Relaxed structures from a DFT study of the aqueous cleavage of the Si-O bond of SiF2-O in the ring SiF2O(SiH2O)4 (a cluster model of SiO2) by acid hydrolysis with H3O⁺; 3 further explicit waters

They can include metastable forms and fragments. Learned potentials proposed many of the starting structures.

The reactants' complex (2 F, 17 H, 9 O and 5 Si atoms, charge +1, singlet), relaxed in B3LYP-D4 in a continuum of water:
33
pbc="F F F"
F 3.806 -0.276 -0.876
Si 2.446 -0.159 -0.048
F 2.765 0.925 1.081
O 2.135 -1.571 0.608
Si 1.225 -2.771 1.275
O -0.308 -2.678 0.736
Si -1.824 -2.137 0.493
O -1.876 -1.287 -0.924
Si -1.408 -1.44 -2.504
O -0.485 -0.148 -2.889
Si 0.679 0.904 -2.439
O 1.294 0.405 -0.993
O 1.273 3.589 0.522
O 0.19 0.083 2.476
O -2.385 1.485 -0.49
O -0.742 2.197 1.338
H 1.799 -4.043 0.803
H 1.274 -2.648 2.741
H -2.238 -1.208 1.558
H -2.715 -3.307 0.386
H -0.63 -2.686 -2.654
H -2.607 -1.41 -3.359
H 1.755 0.889 -3.447
H 0.095 2.241 -2.248
H 1.269 3.793 -0.428
H 2.077 3.062 0.662
H 0.039 2.733 0.958
H -0.468 -0.288 3.085
H 0.954 0.296 3.035
H -2.335 0.515 -0.612
H -3.3 1.666 -0.222
H -1.384 1.914 0.588
H -0.37 1.359 1.788

The products' complex (2 F, 17 H, 9 O and 5 Si atoms, charge +1, singlet), relaxed in B3LYP-D4 in a continuum of water:
33
pbc="F F F"
F -1.904 1.917 0.98
Si -1.996 1.54 -0.568
F -3.117 2.514 -1.149
O -2.449 0.019 -0.739
Si -3.145 -1.348 -0.122
O -2.613 -1.551 1.409
Si -1.456 -1.301 2.538
O -0.017 -0.988 1.778
Si 1.036 -1.816 0.805
O 0.393 -1.944 -0.692
Si 0.451 -1.557 -2.285
O 0.827 0.048 -2.459
O -0.586 1.872 -1.264
O 1.213 1.524 2.366
O 3.145 0.911 -1.328
O 1.631 2.508 0.083
H -4.606 -1.165 -0.091
H -2.724 -2.474 -0.968
H -1.778 -0.113 3.345
H -1.33 -2.53 3.343
H 1.219 -3.173 1.354
H 2.282 -1.031 0.765
H 1.485 -2.385 -2.937
H -0.887 -1.735 -2.868
H 0.767 2.409 -0.409
H -0.098 1.171 -1.804
H 2.289 1.914 -0.409
H 0.622 2.095 2.883
H 0.723 0.684 2.241
H 3.845 1.323 -1.862
H 1.727 0.343 -2.161
H 3.579 0.21 -0.813
H 1.471 2.109 1.039

An intermediate (2 F, 17 H, 9 O and 5 Si atoms, charge +1, singlet), relaxed in B3LYP-D4 in a continuum of water:
33
pbc="F F F"
F 0.511 -3.239 1.139
Si 0.169 -1.821 0.441
F 0.2 -1.024 1.914
O -1.345 -1.372 0.044
Si -2.534 -0.328 0.459
O -1.874 1.127 0.885
Si -1.408 1.889 2.28
O 0.183 2.23 2.19
Si 1.742 1.857 2.514
O 2.422 1.113 1.222
Si 2.795 -0.306 0.508
O 1.447 -0.975 -0.198
O -0.998 -1.536 -3.246
O -0.625 2.262 -1.43
O 0.624 0.341 -2.444
O 0.095 -2.86 -1.186
H -3.297 -0.865 1.602
H -3.365 -0.106 -0.736
H -1.692 1.001 3.425
H -2.139 3.166 2.357
H 2.468 3.123 2.724
H 1.809 0.97 3.694
H 3.735 -0.031 -0.59
H 3.322 -1.257 1.506
H -0.043 -0.295 -2.862
H -0.89 -1.896 -4.142
H -1.949 -1.362 -3.14
H -0.014 2.96 -1.142
H -1.067 1.947 -0.614
H 0.1 1.157 -2.027
H 1.019 -0.161 -1.682
H 0.919 -3.284 -1.482
H -0.323 -2.426 -1.983

An intermediate (2 F, 17 H, 9 O and 5 Si atoms, charge +1, singlet), relaxed in B3LYP-D4 in a continuum of water:
33
pbc="F F F"
F 1.562 -0.359 2.827
Si 0.552 -0.55 1.581
F -0.707 -1.009 2.565
O 0.554 -1.924 0.695
Si -0.418 -3.203 0.34
O -1.834 -2.65 -0.267
Si -2.635 -1.487 -1.095
O -1.566 -0.442 -1.763
Si -0.279 -0.135 -2.722
O 1.082 -0.703 -2.009
Si 2.359 -0.625 -1.008
O 1.894 0.061 0.471
O -2.629 1.408 1.886
O -0.348 0.819 1.106
O 0.402 2.884 -0.206
O 2.765 2.297 1.048
H -0.709 -3.989 1.552
H 0.292 -3.993 -0.682
H -3.43 -2.136 -2.156
H -3.48 -0.724 -0.157
H -0.176 1.33 -2.879
H -0.432 -0.834 -4.012
H 2.91 -1.967 -0.791
H 3.359 0.329 -1.521
H -3.286 0.761 1.579
H 2.343 1.009 0.728
H -2.711 1.418 2.855
H -0.023 1.603 0.527
H -1.322 1.025 1.475
H 0.414 2.809 -1.175
H -0.189 3.63 -0.009
H 3.611 2.523 0.628
H 2.074 2.825 0.586

An intermediate (2 F, 17 H, 9 O and 5 Si atoms, charge +1, singlet), relaxed in B3LYP-D4 in a continuum of water:
33
pbc="F F F"
F 0.401 1.678 3.053
Si -0.083 1.635 1.508
F -0.56 3.233 1.523
O -1.563 1.016 1.19
Si -3.038 1.309 0.539
O -2.923 1.216 -1.095
Si -2.03 0.918 -2.429
O -1.055 -0.401 -2.147
Si -1.306 -1.922 -1.524
O -1.172 -1.831 0.099
Si -0.449 -1.582 1.532
O 0.508 -0.188 1.493
O 1.557 0.341 -1.692
O 1.07 1.874 0.331
O 3.034 -0.63 1.734
O 2.749 -1.664 -0.804
H -3.942 0.246 1.012
H -3.516 2.657 0.896
H -1.119 2.04 -2.713
H -2.95 0.618 -3.54
H -0.256 -2.794 -2.076
H -2.674 -2.358 -1.856
H 0.518 -2.66 1.803
H -1.468 -1.439 2.578
H 0.653 0.057 -1.984
H 1.406 0.943 -0.887
H 3.003 -1.403 0.112
H 2.078 -0.518 -1.353
H 1.179 2.798 0.052
H 3.582 0.171 1.787
H 3.274 -1.166 2.509
H 1.512 -0.33 1.616
H 3.578 -1.862 -1.269

An intermediate (2 F, 17 H, 9 O and 5 Si atoms, charge +1, singlet), relaxed in B3LYP-D4 in a continuum of water:
33
pbc="F F F"
F 0.631 0.839 3.468
Si -0.06 1.06 2.003
F -0.71 2.534 2.537
O -1.549 0.393 1.749
Si -3.099 0.667 1.328
O -3.183 0.962 -0.287
Si -2.48 1.097 -1.749
O -1.245 -0.014 -1.878
Si -1.132 -1.665 -1.689
O -0.925 -2.002 -0.11
Si 0.021 -1.93 1.23
O 0.715 -0.445 1.426
O 3.091 -0.668 -1.581
O 0.801 1.877 0.802
O 3.146 -0.31 0.998
O 1.194 1.135 -1.57
H -3.863 -0.561 1.617
H -3.655 1.84 2.03
H -1.848 2.418 -1.909
H -3.493 0.811 -2.78
H 0.044 -2.092 -2.469
H -2.393 -2.281 -2.139
H 1.151 -2.865 1.046
H -0.809 -2.302 2.387
H 2.793 -1.555 -1.847
H 3.876 -0.473 -2.122
H 1.09 1.424 -0.574
H 1.919 0.432 -1.634
H 0.683 2.84 0.812
H 3.248 -0.499 0.009
H 3.619 -1.004 1.492
H 2.092 -0.375 1.219
H 0.328 0.712 -1.815
